Relaxed structures from a DFT study of an adlayer of CN on Mo(111)

They can include metastable forms and reference structures, such as a clean host or a free molecule. Learned potentials proposed many of the starting structures, and made any amorphous part.

A slab (C7Mo84N7), relaxed in rev-vdW-DF2 with the first 42 atoms held:
98
Lattice="11.7814 0 0 -5.8907 10.203 0 0 0 27.5" pbc="T T F"
Mo 9.257 0.486 6
Mo 1.683 1.943 6
Mo 5.891 3.401 6
Mo -1.683 4.859 6
Mo 2.525 6.316 6
Mo 6.732 7.774 6
Mo -0.841 9.231 6
Mo 6.732 0.972 6.909
Mo -0.841 2.429 6.909
Mo 3.366 3.887 6.909
Mo 7.574 5.344 6.909
Mo 0 6.802 6.909
Mo 4.208 8.26 6.909
Mo -3.366 9.717 6.909
Mo 0 0 7.818
Mo 4.208 1.458 7.818
Mo 8.415 2.915 7.818
Mo 0.842 4.373 7.818
Mo 5.049 5.83 7.818
Mo -2.525 7.288 7.818
Mo 1.683 8.745 7.818
Mo 9.257 0.486 8.727
Mo 1.683 1.943 8.727
Mo 5.891 3.401 8.727
Mo -1.683 4.859 8.727
Mo 2.525 6.316 8.727
Mo 6.732 7.774 8.727
Mo -0.841 9.231 8.727
Mo 6.732 0.972 9.636
Mo -0.841 2.429 9.636
Mo 3.366 3.887 9.636
Mo 7.574 5.344 9.636
Mo 0 6.802 9.636
Mo 4.208 8.26 9.636
Mo -3.366 9.717 9.636
Mo 0 0 10.545
Mo 4.208 1.458 10.545
Mo 8.415 2.915 10.545
Mo 0.842 4.373 10.545
Mo 5.049 5.83 10.545
Mo -2.525 7.288 10.545
Mo 1.683 8.745 10.545
Mo 9.263 0.491 11.46
Mo 1.694 1.955 11.455
Mo 5.901 3.414 11.465
Mo -1.671 4.869 11.457
Mo 2.538 6.331 11.468
Mo 6.739 7.776 11.457
Mo -0.834 9.245 11.463
Mo 6.737 0.982 12.407
Mo -0.835 2.429 12.404
Mo 3.371 3.895 12.394
Mo 7.589 5.347 12.405
Mo 0.011 6.811 12.404
Mo 4.219 8.269 12.408
Mo -3.358 9.717 12.407
Mo 0.018 0.007 13.297
Mo 4.201 1.478 13.3
Mo 8.43 2.914 13.298
Mo 0.852 4.379 13.295
Mo 5.046 5.823 13.303
Mo -2.512 7.29 13.298
Mo 1.666 8.763 13.301
Mo 9.293 0.52 14.199
Mo 1.72 1.978 14.192
Mo 5.946 3.47 14.216
Mo -1.613 4.888 14.205
Mo 2.582 6.407 14.234
Mo 6.78 7.788 14.192
Mo -0.808 9.297 14.221
Mo 6.704 0.982 15.048
Mo -0.854 2.379 15.037
Mo 3.342 3.874 15.046
Mo 7.578 5.316 15.04
Mo 0.003 6.771 15.036
Mo 4.195 8.268 15.008
Mo -3.384 9.677 15.055
Mo 4.111 1.505 15.918
Mo 8.485 2.828 15.933
Mo 0.809 4.33 15.92
Mo -2.516 7.239 15.919
Mo 1.576 8.803 15.936
Mo -5.799 10.164 15.918
Mo 5.016 5.757 15.963
C 8.493 0.636 16.291
C 1.968 1.219 16.286
N 0.872 2.018 16.318
N 6.028 2.582 16.338
C 5.132 3.584 16.291
C -1.419 4.09 16.292
N -2.477 4.934 16.3
C 2.78 5.569 16.296
N 1.687 6.345 16.344
C 6.94 6.983 16.265
N 5.925 7.881 16.299
C -0.568 8.481 16.287
N -1.69 9.231 16.334
N 3.513 9.846 16.323

A slab (C9Mo84N9), relaxed in rev-vdW-DF2 with the first 42 atoms held:
102
Lattice="11.7814 0 0 -5.8907 10.203 0 0 0 27.5" pbc="T T F"
Mo 9.257 0.486 6
Mo 1.683 1.943 6
Mo 5.891 3.401 6
Mo -1.683 4.859 6
Mo 2.525 6.316 6
Mo 6.732 7.774 6
Mo -0.841 9.231 6
Mo 6.732 0.972 6.909
Mo -0.841 2.429 6.909
Mo 3.366 3.887 6.909
Mo 7.574 5.344 6.909
Mo 0 6.802 6.909
Mo 4.208 8.26 6.909
Mo -3.366 9.717 6.909
Mo 0 0 7.818
Mo 4.208 1.458 7.818
Mo 8.415 2.915 7.818
Mo 0.842 4.373 7.818
Mo 5.049 5.83 7.818
Mo -2.525 7.288 7.818
Mo 1.683 8.745 7.818
Mo 9.257 0.486 8.727
Mo 1.683 1.943 8.727
Mo 5.891 3.401 8.727
Mo -1.683 4.859 8.727
Mo 2.525 6.316 8.727
Mo 6.732 7.774 8.727
Mo -0.841 9.231 8.727
Mo 6.732 0.972 9.636
Mo -0.841 2.429 9.636
Mo 3.366 3.887 9.636
Mo 7.574 5.344 9.636
Mo 0 6.802 9.636
Mo 4.208 8.26 9.636
Mo -3.366 9.717 9.636
Mo 0 0 10.545
Mo 4.208 1.458 10.545
Mo 8.415 2.915 10.545
Mo 0.842 4.373 10.545
Mo 5.049 5.83 10.545
Mo -2.525 7.288 10.545
Mo 1.683 8.745 10.545
Mo 9.264 0.491 11.478
Mo 1.676 1.939 11.47
Mo 5.878 3.412 11.45
Mo -1.675 4.847 11.451
Mo 2.537 6.328 11.472
Mo 6.727 7.784 11.488
Mo -0.837 9.222 11.455
Mo 7.581 5.328 12.301
Mo -3.355 9.721 12.277
Mo 6.704 0.981 12.376
Mo 3.368 3.903 12.417
Mo 0.016 6.782 12.424
Mo 4.201 8.279 12.399
Mo -0.852 2.402 12.472
Mo 4.193 1.437 13.312
Mo 8.399 2.94 13.292
Mo 0.845 4.346 13.329
Mo 5.059 5.89 13.346
Mo -2.518 7.248 13.314
Mo 1.697 8.757 13.292
Mo 5.906 10.171 13.38
Mo 9.125 0.567 14.217
Mo 1.683 1.923 14.176
Mo 5.862 3.409 14.166
Mo -1.678 4.831 14.195
Mo 2.598 6.379 14.24
Mo 6.757 7.753 14.176
Mo -0.822 9.205 14.187
Mo 7.549 5.428 14.938
Mo -3.345 9.62 14.883
Mo 6.688 0.996 15.039
Mo 3.373 3.888 15.064
Mo 0.019 6.731 15.06
Mo 4.399 8.436 15.131
Mo -0.862 2.254 15.326
Mo 8.273 3.147 15.9
Mo 0.904 4.391 15.946
Mo 1.637 8.708 15.901
C 10.193 0.383 16.141
Mo 4.13 1.314 16.073
Mo 4.998 5.638 16.119
C 6.236 2.729 16.229
Mo -2.358 7.208 16.164
Mo 0.521 0.03 16.291
C 1.047 2.114 16.311
N 2.357 2.498 16.273
N 5.13 3.504 16.297
N -1.635 4.014 16.256
C -1.129 5.288 16.303
C 2.806 5.644 16.306
N 1.847 6.592 16.337
N -0.508 8.488 16.34
N 3.238 9.839 16.328
C -0.422 9.851 16.259
C -3.088 8.928 16.899
C 7.966 6.101 16.982
N -3.203 10.197 16.991
N 6.948 5.385 17.052
N 4.997 7.449 17.139
C 5.649 8.481 17.096

A slab (C9Mo84N9), relaxed in rev-vdW-DF2 with the first 42 atoms held:
102
Lattice="11.7814 0 0 -5.8907 10.203 0 0 0 27.5" pbc="T T F"
Mo 9.257 0.486 6
Mo 1.683 1.943 6
Mo 5.891 3.401 6
Mo -1.683 4.859 6
Mo 2.525 6.316 6
Mo 6.732 7.774 6
Mo -0.841 9.231 6
Mo 6.732 0.972 6.909
Mo -0.841 2.429 6.909
Mo 3.366 3.887 6.909
Mo 7.574 5.344 6.909
Mo 0 6.802 6.909
Mo 4.208 8.26 6.909
Mo -3.366 9.717 6.909
Mo 0 0 7.818
Mo 4.208 1.458 7.818
Mo 8.415 2.915 7.818
Mo 0.842 4.373 7.818
Mo 5.049 5.83 7.818
Mo -2.525 7.288 7.818
Mo 1.683 8.745 7.818
Mo 9.257 0.486 8.727
Mo 1.683 1.943 8.727
Mo 5.891 3.401 8.727
Mo -1.683 4.859 8.727
Mo 2.525 6.316 8.727
Mo 6.732 7.774 8.727
Mo -0.841 9.231 8.727
Mo 6.732 0.972 9.636
Mo -0.841 2.429 9.636
Mo 3.366 3.887 9.636
Mo 7.574 5.344 9.636
Mo 0 6.802 9.636
Mo 4.208 8.26 9.636
Mo -3.366 9.717 9.636
Mo 0 0 10.545
Mo 4.208 1.458 10.545
Mo 8.415 2.915 10.545
Mo 0.842 4.373 10.545
Mo 5.049 5.83 10.545
Mo -2.525 7.288 10.545
Mo 1.683 8.745 10.545
Mo 5.873 3.414 11.448
Mo -1.672 4.848 11.448
Mo 9.261 0.491 11.475
Mo 1.678 1.94 11.473
Mo 2.537 6.327 11.465
Mo 6.727 7.78 11.488
Mo -0.831 9.224 11.454
Mo 7.579 5.328 12.304
Mo -3.348 9.715 12.276
Mo 6.697 0.979 12.381
Mo 3.371 3.912 12.434
Mo 0.013 6.782 12.437
Mo 4.204 8.28 12.392
Mo -0.859 2.395 12.466
Mo 4.183 1.448 13.319
Mo 8.393 2.938 13.286
Mo 0.847 4.352 13.321
Mo -2.517 7.247 13.312
Mo 1.702 8.757 13.291
Mo 5.057 5.892 13.353
Mo 5.914 10.156 13.375
Mo 9.116 0.565 14.219
Mo 1.698 1.919 14.17
Mo 5.863 3.413 14.167
Mo -1.695 4.835 14.177
Mo 2.603 6.388 14.226
Mo 6.764 7.748 14.182
Mo -0.818 9.203 14.187
Mo -3.345 9.611 14.877
Mo 7.552 5.418 14.954
Mo 6.683 1.015 15.056
Mo 0.065 6.712 15.122
Mo 4.4 8.453 15.122
Mo -0.832 2.233 15.235
Mo 3.334 3.913 15.161
Mo 8.309 3.139 15.88
Mo 0.788 4.278 15.852
Mo 1.647 8.741 15.904
Mo 4.12 1.332 16.041
C 10.204 0.363 16.128
Mo 4.999 5.675 16.13
C 6.241 2.753 16.23
Mo -2.347 7.206 16.151
Mo 0.533 0.018 16.289
C 2.274 2.476 16.253
N 5.157 3.566 16.273
N -1.573 4.007 16.252
C -1.168 5.314 16.28
C 2.805 5.697 16.285
N 1.888 6.677 16.318
N -0.522 8.487 16.322
C -0.397 9.844 16.255
N 3.24 9.852 16.348
N 1.017 2.023 16.447
C -3.075 8.92 16.895
C 7.961 6.13 16.993
N -3.211 10.182 16.993
N 6.92 5.46 17.073
N 4.964 7.478 17.14
C 5.655 8.487 17.052

A slab (C9Mo84N9), relaxed in rev-vdW-DF2 with the first 42 atoms held:
102
Lattice="11.7814 0 0 -5.8907 10.203 0 0 0 27.5" pbc="T T F"
Mo 9.257 0.486 6
Mo 1.683 1.943 6
Mo 5.891 3.401 6
Mo -1.683 4.859 6
Mo 2.525 6.316 6
Mo 6.732 7.774 6
Mo -0.841 9.231 6
Mo 6.732 0.972 6.909
Mo -0.841 2.429 6.909
Mo 3.366 3.887 6.909
Mo 7.574 5.344 6.909
Mo 0 6.802 6.909
Mo 4.208 8.26 6.909
Mo -3.366 9.717 6.909
Mo 0 0 7.818
Mo 4.208 1.458 7.818
Mo 8.415 2.915 7.818
Mo 0.842 4.373 7.818
Mo 5.049 5.83 7.818
Mo -2.525 7.288 7.818
Mo 1.683 8.745 7.818
Mo 9.257 0.486 8.727
Mo 1.683 1.943 8.727
Mo 5.891 3.401 8.727
Mo -1.683 4.859 8.727
Mo 2.525 6.316 8.727
Mo 6.732 7.774 8.727
Mo -0.841 9.231 8.727
Mo 6.732 0.972 9.636
Mo -0.841 2.429 9.636
Mo 3.366 3.887 9.636
Mo 7.574 5.344 9.636
Mo 0 6.802 9.636
Mo 4.208 8.26 9.636
Mo -3.366 9.717 9.636
Mo 0 0 10.545
Mo 4.208 1.458 10.545
Mo 8.415 2.915 10.545
Mo 0.842 4.373 10.545
Mo 5.049 5.83 10.545
Mo -2.525 7.288 10.545
Mo 1.683 8.745 10.545
Mo 9.248 0.489 11.47
Mo 1.676 1.951 11.451
Mo 5.888 3.4 11.467
Mo -1.69 4.846 11.464
Mo 2.536 6.312 11.462
Mo 6.727 7.783 11.469
Mo -0.834 9.242 11.453
Mo 7.578 5.33 12.291
Mo -3.356 9.735 12.284
Mo -0.007 6.803 12.391
Mo 4.197 8.251 12.356
Mo 6.74 0.977 12.463
Mo -0.872 2.411 12.468
Mo 3.379 3.89 12.465
Mo 4.206 1.465 13.347
Mo 0.824 4.362 13.288
Mo 5.058 5.862 13.336
Mo -2.523 7.297 13.305
Mo 1.703 8.731 13.266
Mo 5.876 10.193 13.326
Mo 8.392 2.906 13.357
Mo 6.706 7.816 14.132
Mo 9.275 0.377 14.207
Mo 1.663 1.976 14.155
Mo 5.892 3.421 14.199
Mo -1.673 4.872 14.203
Mo 2.541 6.3 14.183
Mo -0.8 9.241 14.175
Mo 7.574 5.523 14.912
Mo -3.414 9.643 14.9
Mo 0.053 6.791 14.999
Mo 4.345 8.207 15.119
Mo -1.041 2.319 15.216
Mo 6.739 1.085 15.327
Mo 3.424 3.972 15.272
Mo 0.756 4.268 15.865
Mo 1.671 8.661 15.906
Mo 0.251 0.114 16.026
Mo 3.982 1.276 15.951
Mo 8.291 3.349 16.144
Mo 5.365 5.737 16.074
Mo -2.309 7.322 16.149
C 9.048 1.376 16.155
C 2.213 2.494 16.218
C -0.472 9.903 16.219
N 8.434 0.228 16.335
N 0.911 2.097 16.273
C 6.244 2.827 16.309
N 5.219 3.725 16.291
N -1.515 4.183 16.325
C -1.082 5.474 16.294
C 2.176 6.779 16.314
N -0.479 8.544 16.337
N 2.422 5.494 16.368
C 8.145 6.104 16.936
C 5.463 8.649 16.95
C -3.122 8.973 16.956
N -3.558 10.147 17.037
N 7.321 5.152 17.068
N 5.105 7.466 17.099

A slab (C9Mo84N9), relaxed in rev-vdW-DF2 with the first 42 atoms held:
102
Lattice="11.7814 0 0 -5.8907 10.203 0 0 0 27.5" pbc="T T F"
Mo 9.257 0.486 6
Mo 1.683 1.943 6
Mo 5.891 3.401 6
Mo -1.683 4.859 6
Mo 2.525 6.316 6
Mo 6.732 7.774 6
Mo -0.841 9.231 6
Mo 6.732 0.972 6.909
Mo -0.841 2.429 6.909
Mo 3.366 3.887 6.909
Mo 7.574 5.344 6.909
Mo 0 6.802 6.909
Mo 4.208 8.26 6.909
Mo -3.366 9.717 6.909
Mo 0 0 7.818
Mo 4.208 1.458 7.818
Mo 8.415 2.915 7.818
Mo 0.842 4.373 7.818
Mo 5.049 5.83 7.818
Mo -2.525 7.288 7.818
Mo 1.683 8.745 7.818
Mo 9.257 0.486 8.727
Mo 1.683 1.943 8.727
Mo 5.891 3.401 8.727
Mo -1.683 4.859 8.727
Mo 2.525 6.316 8.727
Mo 6.732 7.774 8.727
Mo -0.841 9.231 8.727
Mo 6.732 0.972 9.636
Mo -0.841 2.429 9.636
Mo 3.366 3.887 9.636
Mo 7.574 5.344 9.636
Mo 0 6.802 9.636
Mo 4.208 8.26 9.636
Mo -3.366 9.717 9.636
Mo 0 0 10.545
Mo 4.208 1.458 10.545
Mo 8.415 2.915 10.545
Mo 0.842 4.373 10.545
Mo 5.049 5.83 10.545
Mo -2.525 7.288 10.545
Mo 1.683 8.745 10.545
Mo 9.253 0.496 11.47
Mo 1.68 1.953 11.461
Mo 5.878 3.403 11.455
Mo -1.683 4.838 11.467
Mo 2.528 6.323 11.468
Mo 6.726 7.781 11.47
Mo -0.835 9.231 11.454
Mo 7.578 5.323 12.274
Mo -3.353 9.723 12.271
Mo 6.727 0.964 12.418
Mo 0.004 6.789 12.441
Mo 4.198 8.271 12.365
Mo -0.853 2.413 12.461
Mo 3.372 3.898 12.46
Mo 4.2 1.454 13.337
Mo 8.374 2.894 13.341
Mo 0.834 4.364 13.327
Mo 5.05 5.865 13.325
Mo -2.528 7.279 13.308
Mo 1.704 8.762 13.29
Mo 5.891 10.193 13.333
Mo 6.719 7.785 14.131
Mo 9.257 0.464 14.226
Mo 1.677 1.95 14.174
Mo 5.872 3.399 14.178
Mo -1.694 4.838 14.203
Mo 2.574 6.364 14.193
Mo -0.806 9.199 14.177
Mo 7.546 5.47 14.878
Mo -3.377 9.637 14.874
Mo 0.071 6.764 15.131
Mo 4.356 8.269 15.118
Mo 6.647 0.995 15.167
Mo -0.955 2.299 15.214
Mo 3.343 4.014 15.246
Mo 0.67 4.188 15.935
Mo 1.76 8.788 15.909
Mo 0.34 0.051 16.045
Mo 4.03 1.252 16.037
Mo 8.209 3.18 16.087
Mo 5.287 5.67 16.069
Mo -2.377 7.242 16.148
C 8.615 0.251 16.343
N 9.305 1.369 16.339
C 0.977 2.03 16.28
N 2.263 2.485 16.278
C 6.162 2.726 16.25
N 5.145 3.636 16.26
N -1.603 4.086 16.348
C -1.135 5.364 16.292
C 2.381 5.546 16.26
N 1.931 6.775 16.322
N -0.538 8.489 16.322
C -0.536 9.84 16.256
C 8.084 5.997 16.904
C -3.156 8.912 16.918
N 7.28 5.015 16.992
C 5.49 8.588 16.975
N -3.404 10.148 17
N 5.086 7.413 17.066

A slab (C11Mo84N11), relaxed in rev-vdW-DF2 with the first 42 atoms held:
106
Lattice="11.7814 0 0 -5.8907 10.203 0 0 0 27.5" pbc="T T F"
Mo 9.257 0.486 6
Mo 1.683 1.943 6
Mo 5.891 3.401 6
Mo -1.683 4.859 6
Mo 2.525 6.316 6
Mo 6.732 7.774 6
Mo -0.841 9.231 6
Mo 6.732 0.972 6.909
Mo -0.841 2.429 6.909
Mo 3.366 3.887 6.909
Mo 7.574 5.344 6.909
Mo 0 6.802 6.909
Mo 4.208 8.26 6.909
Mo -3.366 9.717 6.909
Mo 0 0 7.818
Mo 4.208 1.458 7.818
Mo 8.415 2.915 7.818
Mo 0.842 4.373 7.818
Mo 5.049 5.83 7.818
Mo -2.525 7.288 7.818
Mo 1.683 8.745 7.818
Mo 9.257 0.486 8.727
Mo 1.683 1.943 8.727
Mo 5.891 3.401 8.727
Mo -1.683 4.859 8.727
Mo 2.525 6.316 8.727
Mo 6.732 7.774 8.727
Mo -0.841 9.231 8.727
Mo 6.732 0.972 9.636
Mo -0.841 2.429 9.636
Mo 3.366 3.887 9.636
Mo 7.574 5.344 9.636
Mo 0 6.802 9.636
Mo 4.208 8.26 9.636
Mo -3.366 9.717 9.636
Mo 0 0 10.545
Mo 4.208 1.458 10.545
Mo 8.415 2.915 10.545
Mo 0.842 4.373 10.545
Mo 5.049 5.83 10.545
Mo -2.525 7.288 10.545
Mo 1.683 8.745 10.545
Mo 5.901 3.408 11.343
Mo 9.259 0.488 11.478
Mo 1.672 1.945 11.461
Mo -1.685 4.862 11.474
Mo 2.514 6.327 11.474
Mo 6.731 7.771 11.473
Mo -0.844 9.215 11.467
Mo 6.741 0.959 12.321
Mo 3.362 3.89 12.335
Mo 7.58 5.351 12.35
Mo 4.202 8.273 12.433
Mo -3.373 9.688 12.43
Mo -0.821 2.436 12.469
Mo 0.002 6.797 12.451
Mo 4.206 1.441 13.232
Mo 0.852 4.379 13.327
Mo 5.026 5.859 13.291
Mo -2.546 7.264 13.332
Mo 1.651 8.775 13.345
Mo 5.892 10.197 13.331
Mo 8.416 2.911 13.351
Mo 5.92 3.387 13.881
Mo 9.174 0.561 14.223
Mo 1.796 1.948 14.199
Mo -1.754 4.869 14.22
Mo 2.577 6.287 14.224
Mo 6.736 7.652 14.244
Mo -0.84 9.272 14.244
Mo 6.591 1.199 15.036
Mo 3.551 3.825 14.954
Mo 7.366 5.197 15.079
Mo 4.157 8.336 15.121
Mo -3.404 9.722 15.115
Mo -0.703 2.411 15.178
Mo 0.014 6.785 15.16
C 5.276 2.833 15.915
N 5.603 4.156 15.876
Mo 5.897 10.087 15.879
Mo 1.148 4.349 16.095
Mo -2.576 7.175 16.096
Mo 1.566 8.997 16.068
C -1.233 5.488 16.235
C 9.828 1.023 16.309
C 2.07 1.331 16.295
N 1.1 2.262 16.338
Mo 8.717 2.834 16.276
N -1.321 4.147 16.301
Mo 4.8 6.056 16.322
N 1.719 6.328 16.268
C 2.885 7.013 16.28
C 5.979 7.805 16.319
N -4.531 8.29 16.322
C -0.475 8.539 16.256
N 3.474 9.952 16.297
N -1.584 9.315 16.386
Mo 4.136 1.151 16.472
C 7.457 1.512 17.028
N 6.695 0.517 17.113
C 2.961 4.385 17.127
C 8.285 5.699 17.078
N 7.966 4.526 17.201
N 3.835 4.911 17.781
C 3.864 1.63 18.479
N 3.661 1.836 19.615

A slab (C11Mo84N11), relaxed in rev-vdW-DF2 with the first 42 atoms held:
106
Lattice="11.7814 0 0 -5.8907 10.203 0 0 0 27.5" pbc="T T F"
Mo 9.257 0.486 6
Mo 1.683 1.943 6
Mo 5.891 3.401 6
Mo -1.683 4.859 6
Mo 2.525 6.316 6
Mo 6.732 7.774 6
Mo -0.841 9.231 6
Mo 6.732 0.972 6.909
Mo -0.841 2.429 6.909
Mo 3.366 3.887 6.909
Mo 7.574 5.344 6.909
Mo 0 6.802 6.909
Mo 4.208 8.26 6.909
Mo -3.366 9.717 6.909
Mo 0 0 7.818
Mo 4.208 1.458 7.818
Mo 8.415 2.915 7.818
Mo 0.842 4.373 7.818
Mo 5.049 5.83 7.818
Mo -2.525 7.288 7.818
Mo 1.683 8.745 7.818
Mo 9.257 0.486 8.727
Mo 1.683 1.943 8.727
Mo 5.891 3.401 8.727
Mo -1.683 4.859 8.727
Mo 2.525 6.316 8.727
Mo 6.732 7.774 8.727
Mo -0.841 9.231 8.727
Mo 6.732 0.972 9.636
Mo -0.841 2.429 9.636
Mo 3.366 3.887 9.636
Mo 7.574 5.344 9.636
Mo 0 6.802 9.636
Mo 4.208 8.26 9.636
Mo -3.366 9.717 9.636
Mo 0 0 10.545
Mo 4.208 1.458 10.545
Mo 8.415 2.915 10.545
Mo 0.842 4.373 10.545
Mo 5.049 5.83 10.545
Mo -2.525 7.288 10.545
Mo 1.683 8.745 10.545
Mo 5.9 3.407 11.344
Mo 9.261 0.487 11.478
Mo 1.674 1.946 11.463
Mo -1.685 4.861 11.479
Mo 2.514 6.325 11.474
Mo 6.732 7.77 11.468
Mo -0.847 9.212 11.468
Mo 6.741 0.961 12.319
Mo 3.362 3.887 12.337
Mo 7.58 5.351 12.342
Mo 4.2 8.272 12.43
Mo -3.369 9.69 12.432
Mo -0.818 2.434 12.471
Mo -0.001 6.793 12.45
Mo 4.212 1.437 13.239
Mo 0.851 4.38 13.331
Mo 5.026 5.853 13.29
Mo -2.552 7.259 13.345
Mo 1.651 8.774 13.344
Mo -5.886 10.194 13.328
Mo 8.416 2.904 13.352
Mo 5.923 3.397 13.887
Mo 9.183 0.555 14.223
Mo 1.797 1.944 14.2
Mo -1.765 4.86 14.233
Mo 2.579 6.285 14.222
Mo 6.718 7.67 14.218
Mo -0.836 9.264 14.24
Mo 6.587 1.198 15.033
Mo 3.55 3.825 14.958
Mo 7.373 5.2 15.073
Mo 4.15 8.333 15.121
Mo -3.399 9.706 15.126
Mo -0.69 2.407 15.176
Mo 0.023 6.781 15.152
C 5.271 2.834 15.915
N 5.606 4.155 15.891
Mo 5.897 10.079 15.881
Mo 1.149 4.34 16.102
Mo -2.591 7.116 16.098
Mo 1.563 9.004 16.07
C -1.245 5.492 16.232
C 9.874 1.004 16.318
C 2.084 1.321 16.291
N 1.111 2.248 16.338
Mo 8.709 2.83 16.272
N -1.29 4.143 16.312
Mo 4.804 6.063 16.329
N 1.718 6.32 16.266
C 2.886 7.003 16.278
C 5.98 7.804 16.302
N -4.527 8.28 16.301
C -0.475 8.52 16.251
N 3.47 9.952 16.299
N -1.587 9.29 16.374
Mo 4.153 1.131 16.471
C 7.44 1.513 17.029
N 6.657 0.53 17.111
C 2.961 4.385 17.137
C 8.084 4.55 17.101
N 8.02 5.78 17.153
N 3.836 4.913 17.787
C 3.863 1.639 18.469
N 3.658 1.852 19.604

A slab (C14Mo84N14), relaxed in rev-vdW-DF2 with the first 42 atoms held:
112
Lattice="11.7814 0 0 -5.8907 10.203 0 0 0 27.5" pbc="T T F"
Mo 9.257 0.486 6
Mo 1.683 1.943 6
Mo 5.891 3.401 6
Mo -1.683 4.859 6
Mo 2.525 6.316 6
Mo 6.732 7.774 6
Mo -0.841 9.231 6
Mo 6.732 0.972 6.909
Mo -0.841 2.429 6.909
Mo 3.366 3.887 6.909
Mo 7.574 5.344 6.909
Mo 0 6.802 6.909
Mo 4.208 8.26 6.909
Mo -3.366 9.717 6.909
Mo 0 0 7.818
Mo 4.208 1.458 7.818
Mo 8.415 2.915 7.818
Mo 0.842 4.373 7.818
Mo 5.049 5.83 7.818
Mo -2.525 7.288 7.818
Mo 1.683 8.745 7.818
Mo 9.257 0.486 8.727
Mo 1.683 1.943 8.727
Mo 5.891 3.401 8.727
Mo -1.683 4.859 8.727
Mo 2.525 6.316 8.727
Mo 6.732 7.774 8.727
Mo -0.841 9.231 8.727
Mo 6.732 0.972 9.636
Mo -0.841 2.429 9.636
Mo 3.366 3.887 9.636
Mo 7.574 5.344 9.636
Mo 0 6.802 9.636
Mo 4.208 8.26 9.636
Mo -3.366 9.717 9.636
Mo 0 0 10.545
Mo 4.208 1.458 10.545
Mo 8.415 2.915 10.545
Mo 0.842 4.373 10.545
Mo 5.049 5.83 10.545
Mo -2.525 7.288 10.545
Mo 1.683 8.745 10.545
Mo 1.683 1.95 11.443
Mo 5.899 3.406 11.351
Mo 9.252 0.495 11.457
Mo -1.696 4.861 11.459
Mo 2.528 6.324 11.457
Mo 6.737 7.766 11.464
Mo -0.856 9.214 11.471
Mo 6.746 0.953 12.315
Mo 3.362 3.888 12.341
Mo 7.582 5.358 12.349
Mo 0.009 6.793 12.447
Mo 4.211 8.275 12.439
Mo -3.374 9.698 12.435
Mo -0.828 2.433 12.461
Mo -0.004 0.009 13.267
Mo 4.207 1.443 13.25
Mo 8.415 2.898 13.345
Mo 0.839 4.374 13.271
Mo 5.041 5.86 13.287
Mo -2.553 7.268 13.333
Mo 1.662 8.761 13.304
Mo 5.931 3.388 13.891
Mo 9.194 0.53 14.225
Mo 1.762 1.964 14.211
Mo -1.755 4.865 14.191
Mo 2.593 6.269 14.218
Mo -0.821 9.26 14.244
Mo 6.717 7.714 14.253
Mo 6.592 1.171 15.02
Mo 3.545 3.83 14.967
Mo 7.359 5.213 15.063
Mo 0.056 6.775 15.144
Mo -3.42 9.728 15.116
Mo -0.698 2.401 15.195
Mo 4.175 8.371 15.156
C 5.252 2.844 15.909
N 5.598 4.159 15.883
Mo -2.546 7.17 16.1
N -1.348 4.138 16.226
C -1.218 5.474 16.203
N 1.77 6.354 16.233
Mo -5.83 10.129 16.209
C 9.837 1.046 16.325
C 2.037 1.286 16.32
N 1.12 2.263 16.319
Mo 8.688 2.817 16.284
Mo 1.106 4.381 16.339
Mo 4.837 6.067 16.349
C 2.947 7.006 16.254
C 6.014 7.845 16.336
N -4.468 8.26 16.323
C -0.493 8.523 16.279
Mo 1.536 8.998 16.264
N 3.477 9.987 16.288
N -1.606 9.281 16.386
Mo 4.179 1.129 16.478
C 7.375 1.532 17.017
N 6.515 0.605 17.101
C 8.285 5.696 17.066
C 2.991 4.414 17.174
N 7.97 4.525 17.183
N 3.885 4.949 17.791
C 0.552 4.465 18.331
C 1.773 8.477 18.272
C -5.841 10.193 18.276
C 3.889 1.714 18.431
N 0.055 4.514 19.392
N 1.971 8.104 19.364
N -5.841 10.202 19.449
N 3.727 2.028 19.552
